Relaxed crystal structures

Ce2CO (I41/amd), relaxed in r2SCAN:
{"group": "I4_1/amd", "origin": 2, "cell": {"a": 5.12, "c": 10.298}, "sites": [["Ce", "8e", 0, 0.25, 0.1246], ["C", "4a", 0, 0.75, 0.125], ["O", "4b", 0, 0.25, 0.375]]}

Pu4C2Cl5 (Immm), relaxed in r2SCAN:
{"group": "Immm", "cell": {"a": 3.732, "b": 7.827, "c": 16.933}, "sites": [["Pu", "4g", 0, 0.2899, 0], ["Pu", "4i", 0, 0, 0.3231], ["C", "4i", 0, 0, 0.4584], ["Cl", "2b", 0, 0.5, 0.5], ["Cl", "8l", 0, 0.2237, 0.1665]]}

Ce4C2Cl5 (Immm), relaxed in r2SCAN:
{"group": "Immm", "cell": {"a": 3.873, "b": 7.897, "c": 17.253}, "sites": [["Ce", "4g", 0, 0.2886, 0], ["Ce", "4i", 0, 0, 0.3263], ["C", "4i", 0, 0, 0.4588], ["Cl", "2b", 0, 0.5, 0.5], ["Cl", "8l", 0, 0.224, 0.1671]]}

Y4C2Cl5 (Immm), relaxed in r2SCAN:
{"group": "Immm", "cell": {"a": 3.714, "b": 7.483, "c": 16.971}, "sites": [["Y", "4g", 0, 0.2913, 0], ["Y", "4i", 0, 0, 0.3317], ["C", "4i", 0, 0, 0.4581], ["Cl", "2b", 0, 0.5, 0.5], ["Cl", "8l", 0, 0.2273, 0.167]]}

Y4C2Cl5 (C2/m), no spin, relaxed in r2SCAN:
{"group": "I2/m", "cell": {"a": 7.553, "b": 3.699, "c": 17.812, "beta": 99.2}, "sites": [["Y", "4i", 0.2932, 0, 0.0015], ["Y", "4i", -0.0507, 0, 0.3379], ["C", "4i", -0.0149, 0, 0.4597], ["Cl", "2b", 0, 0.5, 0], ["Cl", "4i", 0.2904, 0, 0.1633], ["Cl", "4i", 0.8274, 0, 0.1724]]}

Eu2Ni2SiC (Immm), relaxed in r2SCAN:
{"group": "Immm", "cell": {"a": 3.93, "b": 6.02, "c": 9.123}, "sites": [["Eu", "4i", 0, 0, 0.3102], ["Ni", "4g", 0, 0.205, 0], ["Si", "2b", 0, 0.5, 0.5], ["C", "2d", 0.5, 0, 0.5]]}

Eu2Os2B2C (C2/m), relaxed in r2SCAN:
{"group": "C2/m", "cell": {"a": 10.922, "b": 3.797, "c": 6.868, "beta": 125.5}, "sites": [["Eu", "4i", 0.4308, 0, 0.6743], ["Os", "4i", 0.1987, 0, 0.0853], ["B", "4i", 0.2084, 0, 0.7817], ["C", "2a", 0, 0, 0]]}
